Relaxed point defects in Al2Mo3O12 (Pbcn)

Each is one defect in a periodic cell, named by the atoms that it adds and removes. Nearby atoms may have rearranged, and its site needn't be the most stable one. Unless it was free, the lattice is the bulk crystal's, which may come from another functional.

Mo in place of one O atom (Al8Mo13O47, charge -2), loosely relaxed in r2SCAN:
68
Lattice="0 9.0476 0 0 0 9.1303 12.541 0 0" pbc="T T T"
O 9.405 1.736 0.143
Al 1.363 2.345 0.344
O 3.381 2.667 0.293
Al 4.69 6.673 0.317
O 12.187 1.683 0.531
O 6.561 6.338 0.629
O 7.82 3.776 0.804
O 10.591 8.287 0.821
O 6.907 1.196 0.972
Mo 8.058 5.516 1.02
Mo 3.3 0.664 1.095
Mo 10.67 0.974 1.09
O 11.691 5.894 1.22
O 1.122 3.815 1.405
O 4.622 8.173 1.426
O 4.238 5.618 1.821
Mo 5.924 0.405 2.21
Mo 12.531 4.817 2.33
O 8.427 5.885 2.702
O 10.399 1.29 2.793
O 11.267 3.824 3.069
O 6.911 8.108 3.058
Mo 2.011 0.848 3.205
O 0.391 1.785 3.415
O 5.687 1.525 3.546
O 0.894 5.681 3.548
Mo 4.447 5.436 3.566
O 1.686 8.177 3.642
O 4.277 3.736 3.918
O 6.081 5.86 4.014
Al 11.287 2.277 4.157
Al 7.681 6.852 4.167
O 3.164 1.483 4.431
O 3.306 6.351 4.558
O 9.393 7.642 4.559
O 9.437 2.799 4.749
Al 4.729 2.252 4.932
Al 1.581 6.948 4.951
O 12.215 7.272 5.179
O 11.094 0.813 5.34
O 6.528 3.077 5.325
O 8.266 5.357 5.324
O 11.945 3.358 5.593
Mo 10.751 8.146 5.583
Mo 8.165 3.628 5.658
O 7.033 7.681 5.725
O 5.188 0.808 6.053
O 1.351 5.43 6.1
O 2.093 7.971 6.449
O 3.951 3.116 6.455
Mo 0.173 4.365 6.821
Mo 6.283 8.768 6.877
O 10.451 7.8 7.294
O 8.408 3.311 7.389
O 7.563 0.701 7.612
O 11.539 5.358 7.696
O 1.047 3.346 7.968
O 5.335 7.843 8.047
Mo 4.425 3.432 8.125
O 5.988 2.684 8.277
O 4.735 5.148 8.332
Mo 1.872 8.064 8.261
O 1.941 0.884 8.519
O 0.22 7.601 8.715
Al 7.713 2.235 8.787
Al 11.071 6.838 8.835
O 2.944 6.752 8.88
O 9.359 6.099 9.101

Mo in place of one O atom (Al8Mo13O47, charge +3, atomic moments summing to 0.9 μB), loosely relaxed in r2SCAN:
68
Lattice="0 9.0476 0 0 0 9.1303 12.541 0 0" pbc="T T T"
O 9.303 6.123 0.04
O 9.503 1.646 0.142
O 3.3 2.98 0.069
Al 4.814 6.694 0.312
Al 1.51 2.375 0.366
O 12.417 1.525 0.623
O 6.517 6.106 0.689
O 10.75 8.254 0.835
O 7.983 3.685 0.888
Mo 10.802 0.932 1.099
O 6.961 1.242 1.111
Mo 8.089 5.429 1.093
O 11.73 5.85 1.091
O 5.02 8.224 1.44
O 1.149 3.794 1.463
O 4.087 5.745 1.731
O 2.294 1.43 1.9
Mo 6.128 0.244 2.285
Mo 12.477 4.788 2.266
O 10.553 1.229 2.817
O 8.416 5.797 2.787
O 11.295 3.711 2.999
O 7.302 8.281 3.09
Mo 1.792 0.9 3.496
O 5.196 1.213 3.508
Mo 4.389 5.515 3.452
O 0.76 5.699 3.52
O 1.634 8.233 3.547
O 4.294 3.76 3.806
O 5.974 6.115 3.874
O 0.346 1.686 3.997
Al 7.785 6.788 4.204
Al 11.053 2.327 4.274
O 3.189 6.34 4.424
O 9.436 7.516 4.597
O 9.348 2.955 4.686
Al 4.936 2.443 4.793
Al 1.403 6.798 4.819
O 12.243 7.462 5.223
O 6.544 2.888 5.338
O 8.011 5.374 5.442
O 10.809 0.887 5.451
O 11.836 3.432 5.601
O 7.066 7.841 5.635
Mo 10.689 8.184 5.64
Mo 8.128 3.648 5.719
O 4.817 0.59 6.068
O 2.118 8.057 6.135
O 1.291 5.505 6.166
O 3.886 2.837 6.329
Mo 2.946 0.829 6.354
Mo 0.082 4.39 6.847
Mo 6.304 8.763 6.869
O 10.336 7.804 7.322
O 8.422 3.296 7.409
O 7.432 0.812 7.621
O 11.422 5.37 7.663
O 0.918 3.335 7.99
Mo 4.423 3.54 8.012
O 5.591 7.727 8.044
Mo 1.85 8.121 8.028
O 2.059 0.999 8.149
O 4.551 5.277 8.156
O 5.973 2.857 8.38
O 0.217 7.617 8.365
Al 10.989 6.82 8.793
Al 7.807 2.253 8.875
O 3.113 7.336 8.911

Mo in place of one O atom (Al8Mo13O47, charge +1, atomic moments summing to 0.8 μB), loosely relaxed in r2SCAN:
68
Lattice="0 9.0476 0 0 0 9.1303 12.541 0 0" pbc="T T T"
O 9.378 1.501 0.039
O 9.297 6.239 0.089
O 3.393 2.444 0.167
O 3.036 7.492 0.209
Al 1.273 2.403 0.304
Al 4.721 6.696 0.333
O 12.103 1.869 0.596
Mo 3.023 0.409 0.723
O 6.475 6.187 0.682
O 8.063 3.766 0.806
O 10.888 8.261 0.839
Mo 10.67 0.944 1.077
O 7.05 1.377 1.145
Mo 8.058 5.494 1.094
O 11.723 5.689 1.079
O 4.904 8.564 1.443
O 1.299 3.72 1.558
O 4.171 5.865 1.899
Mo 6.309 0.299 2.301
Mo 0.05 4.768 2.297
O 10.31 1.295 2.76
O 8.382 5.749 2.8
O 7.457 8.182 2.942
O 11.421 3.745 3.108
Mo 1.951 0.827 3.178
O 0.313 1.517 3.449
O 0.843 5.805 3.456
O 5.661 1.256 3.586
Mo 4.496 5.498 3.592
O 1.861 8.198 3.701
O 4.637 3.762 3.828
O 6.025 6.246 3.995
O 3.189 1.674 4.099
Al 11.166 2.228 4.177
Al 7.806 6.799 4.276
O 3.243 6.146 4.633
O 9.513 7.444 4.591
O 9.429 2.901 4.689
Al 4.796 2.261 4.917
Al 1.543 6.847 4.896
O 12.327 7.445 5.229
O 6.574 2.868 5.348
O 10.899 0.812 5.355
O 8.067 5.337 5.43
O 11.959 3.194 5.62
Mo 10.766 8.129 5.628
Mo 8.149 3.589 5.675
O 7.122 7.889 5.671
O 4.978 0.742 6.049
O 1.163 5.42 6.044
O 4.037 3.149 6.432
O 2.235 7.867 6.391
Mo 0.055 4.317 6.812
Mo 6.174 8.776 6.854
O 10.446 7.798 7.333
O 8.472 3.24 7.375
O 11.315 5.245 7.592
O 7.246 0.809 7.728
O 1.059 3.491 8.027
O 5.327 7.705 7.995
Mo 4.373 3.473 8.137
Mo 1.723 8.094 8.066
O 1.587 0.893 8.388
O 6.022 3.045 8.437
O 4.199 5.204 8.453
O 0.24 7.282 8.47
Al 7.761 2.294 8.804
Al 11.019 6.749 8.809

Mo in place of one O atom (Al8Mo13O47, charge +5, atomic moments summing to 0.9 μB), loosely relaxed in r2SCAN:
68
Lattice="0 9.0476 0 0 0 9.1303 12.541 0 0" pbc="T T T"
O 9.169 6.194 0.012
O 9.534 1.7 0.244
Al 4.778 6.654 0.281
Al 1.453 2.6 0.519
O 12.468 1.639 0.659
O 6.416 6.004 0.771
O 10.792 8.332 0.82
O 7.976 3.688 0.901
Mo 8.032 5.425 1.118
Mo 10.857 0.992 1.155
O 6.936 1.287 1.186
O 11.49 5.893 1.267
O 5.017 8.244 1.321
O 1.167 4.123 1.408
O 3.962 5.842 1.697
O 2.244 1.737 2.028
Mo 6.077 0.228 2.274
Mo 12.407 4.879 2.349
O 8.408 5.804 2.8
O 10.633 1.192 2.892
O 11.398 3.618 3.01
O 7.264 8.291 3.087
O 1.685 8.276 3.321
Mo 4.377 5.567 3.384
Mo 1.829 0.946 3.524
O 5.053 1.14 3.514
O 4.377 3.798 3.638
O 0.592 5.725 3.716
O 5.931 6.205 3.864
O 0.381 1.617 4.16
Al 7.818 6.81 4.208
Al 11.092 2.323 4.339
O 3.103 6.224 4.39
Al 5.049 2.533 4.607
O 9.523 7.524 4.611
O 9.464 3.075 4.749
Al 1.439 6.961 4.68
O 6.624 2.832 5.258
O 12.394 7.733 5.283
O 7.975 5.386 5.462
O 10.751 0.968 5.569
O 11.984 3.601 5.617
Mo 8.156 3.666 5.733
O 7.191 7.867 5.657
Mo 10.729 8.255 5.667
O 2.395 8.09 5.867
O 4.839 0.395 6.158
Mo 3.051 0.813 6.214
O 3.932 2.727 6.162
O 1.306 5.982 6.537
Mo 0.12 4.508 6.933
Mo 6.388 8.658 6.944
O 10.451 7.759 7.331
O 8.373 3.259 7.424
O 1.85 0.539 7.637
Mo 1.7 7.621 7.707
O 7.452 0.721 7.757
O 11.396 5.285 7.808
Mo 4.398 3.398 7.945
O 0.961 3.379 7.977
O 5.646 7.507 7.994
O 4.438 5.11 8.202
O 5.931 2.763 8.365
O 0.261 7.385 8.591
O 3.043 7.214 8.692
Al 7.832 2.233 8.928
Al 10.861 6.826 8.899
O 3.192 2.653 8.975

Mo in place of one O atom (Al8Mo13O47, charge -1, atomic moments summing to 0.8 μB), loosely relaxed in r2SCAN:
68
Lattice="0 9.0476 0 0 0 9.1303 12.541 0 0" pbc="T T T"
O 9.422 1.743 0.122
Al 1.341 2.375 0.334
O 3.353 2.665 0.308
Al 4.701 6.679 0.311
O 12.193 1.682 0.542
O 6.552 6.343 0.639
O 7.817 3.765 0.813
O 10.603 8.287 0.816
O 7.002 1.123 0.975
Mo 8.05 5.507 1.028
Mo 3.241 0.641 1.072
Mo 10.671 0.974 1.085
O 11.703 5.899 1.21
O 1.117 3.815 1.421
O 4.651 8.223 1.469
O 4.236 5.654 1.822
Mo 6.029 0.342 2.211
Mo 12.52 4.823 2.333
O 8.422 5.878 2.707
O 10.406 1.288 2.789
O 11.252 3.836 3.067
O 7.016 8.147 3.092
Mo 1.965 0.852 3.213
O 0.387 1.816 3.433
O 5.675 1.518 3.464
Mo 4.449 5.462 3.565
O 0.883 5.692 3.551
O 1.631 8.197 3.648
O 4.301 3.759 3.928
O 6.076 5.925 3.998
Al 11.261 2.287 4.166
Al 7.732 6.816 4.212
O 3.194 1.479 4.351
O 3.294 6.376 4.537
O 9.408 7.63 4.567
O 9.426 2.78 4.75
Al 4.753 2.25 4.905
Al 1.553 6.926 4.938
O 12.215 7.266 5.206
O 11.1 0.813 5.346
O 6.521 3.043 5.297
O 8.261 5.333 5.32
O 11.926 3.369 5.592
Mo 10.756 8.149 5.598
Mo 8.153 3.605 5.65
O 7.055 7.659 5.75
O 5.202 0.777 5.989
O 1.348 5.432 6.102
O 3.977 3.063 6.468
O 2.086 7.973 6.45
Mo 0.158 4.374 6.817
Mo 6.282 8.762 6.868
O 10.437 7.803 7.304
O 8.379 3.312 7.384
O 7.543 0.719 7.595
O 11.527 5.36 7.695
O 1.04 3.353 7.958
Mo 4.413 3.414 8.139
O 5.322 7.866 8.062
Mo 1.867 8.078 8.247
O 4.697 5.132 8.333
O 5.964 2.663 8.356
O 1.929 0.897 8.538
O 0.224 7.597 8.675
Al 7.731 2.237 8.784
Al 11.058 6.836 8.831
O 2.95 6.793 8.902
O 9.35 6.091 9.116

Mo in place of one Al atom (Al7Mo13O48, charge +3), loosely relaxed in r2SCAN:
68
Lattice="0 9.0476 0 0 0 9.1303 12.541 0 0" pbc="T T T"
O 9.507 1.548 0.074
O 9.324 6.152 0.085
Mo 1.579 2.255 0.327
Al 4.851 6.816 0.346
O 12.335 1.603 0.708
O 6.542 6.112 0.664
O 8.085 3.677 0.857
O 10.838 8.19 0.886
O 11.729 5.693 1.024
Mo 10.708 0.864 1.117
O 7.039 1.251 1.062
Mo 8.092 5.42 1.114
O 1.236 3.706 1.532
O 5.05 8.248 1.511
O 4.157 5.713 1.713
O 2.247 1.261 1.788
Mo 6.266 0.232 2.274
Mo 12.47 4.769 2.286
O 10.389 1.192 2.798
O 8.4 5.758 2.812
O 11.316 3.681 3.001
O 7.461 8.244 3.038
Mo 4.442 5.424 3.433
O 5.435 1.209 3.478
O 0.678 5.8 3.462
Mo 1.832 0.968 3.576
O 4.489 3.682 3.689
O 1.743 8.301 3.828
O 0.271 1.68 3.865
O 5.972 6.14 3.889
Al 10.967 2.243 4.251
Al 7.741 6.801 4.255
O 3.122 6.116 4.392
O 3.016 1.688 4.605
O 9.322 2.921 4.603
O 9.482 7.439 4.644
Al 4.851 2.271 4.863
Al 1.478 6.765 4.875
O 6.546 2.934 5.261
O 12.293 7.418 5.29
O 10.825 0.827 5.417
O 8.033 5.368 5.444
O 11.72 3.317 5.615
O 7.035 7.86 5.636
Mo 8.106 3.628 5.669
Mo 10.72 8.131 5.663
O 1.147 5.3 6.043
O 5.05 0.879 6.108
O 4.159 3.388 6.29
O 2.215 7.672 6.38
Mo 12.479 4.312 6.805
Mo 6.251 8.854 6.848
O 8.471 3.271 7.361
O 10.405 7.835 7.377
O 7.454 0.829 7.628
O 11.293 5.318 7.576
Mo 4.545 3.704 7.949
Mo 1.837 7.996 8.045
O 0.79 3.272 8.059
O 5.434 7.863 8.053
O 4.513 5.413 8.201
O 1.799 0.788 8.302
O 6.062 3.015 8.385
O 0.275 7.345 8.439
Al 7.801 2.257 8.803
Al 10.965 6.777 8.778
O 3.238 2.914 9.043
O 3.028 7.34 9.11

Mo in place of one Al atom (Al7Mo13O48, charge +2, atomic moments summing to 0.9 μB), loosely relaxed in r2SCAN:
68
Lattice="0 9.0476 0 0 0 9.1303 12.541 0 0" pbc="T T T"
O 9.5 1.559 0.077
O 9.314 6.169 0.072
Mo 1.57 2.263 0.335
Al 4.826 6.814 0.339
O 12.323 1.603 0.711
O 6.537 6.12 0.66
O 8.082 3.689 0.845
O 10.822 8.192 0.886
O 11.704 5.695 1.032
Mo 10.707 0.867 1.118
O 7.041 1.256 1.068
Mo 8.092 5.433 1.101
O 5.067 8.242 1.514
O 1.237 3.738 1.586
O 4.16 5.714 1.717
O 2.259 1.191 1.813
Mo 6.273 0.231 2.277
Mo 12.474 4.775 2.294
O 10.381 1.192 2.799
O 8.401 5.765 2.802
O 11.313 3.682 3.014
O 7.475 8.249 3.042
Mo 4.449 5.429 3.436
O 5.448 1.204 3.486
O 0.675 5.824 3.466
Mo 1.83 0.954 3.562
O 4.517 3.688 3.696
O 1.752 8.279 3.813
O 0.257 1.656 3.864
O 5.98 6.156 3.886
Al 10.991 2.251 4.246
Al 7.752 6.797 4.252
O 3.139 6.111 4.402
O 3.032 1.686 4.584
O 9.312 2.907 4.591
O 9.484 7.421 4.651
Al 4.824 2.264 4.869
Al 1.481 6.776 4.879
O 6.54 2.914 5.264
O 12.29 7.438 5.303
O 10.791 0.828 5.413
O 8.022 5.353 5.431
O 11.701 3.313 5.616
O 7.046 7.854 5.639
Mo 8.102 3.612 5.659
Mo 10.715 8.135 5.674
O 1.16 5.308 6.027
O 5.054 0.863 6.107
O 4.155 3.364 6.306
O 2.216 7.685 6.369
Mo 12.484 4.322 6.795
Mo 6.258 8.848 6.849
O 8.47 3.263 7.352
O 10.396 7.848 7.387
O 7.458 0.825 7.631
O 11.292 5.343 7.565
O 0.78 3.312 8.022
Mo 4.534 3.688 7.968
Mo 1.833 8.012 8.041
O 5.449 7.857 8.054
O 1.771 0.767 8.244
O 4.528 5.403 8.204
O 6.061 2.999 8.392
O 0.267 7.359 8.448
Al 7.803 2.259 8.803
Al 10.991 6.769 8.78
O 3.256 2.93 9.081
O 3.044 7.348 9.099
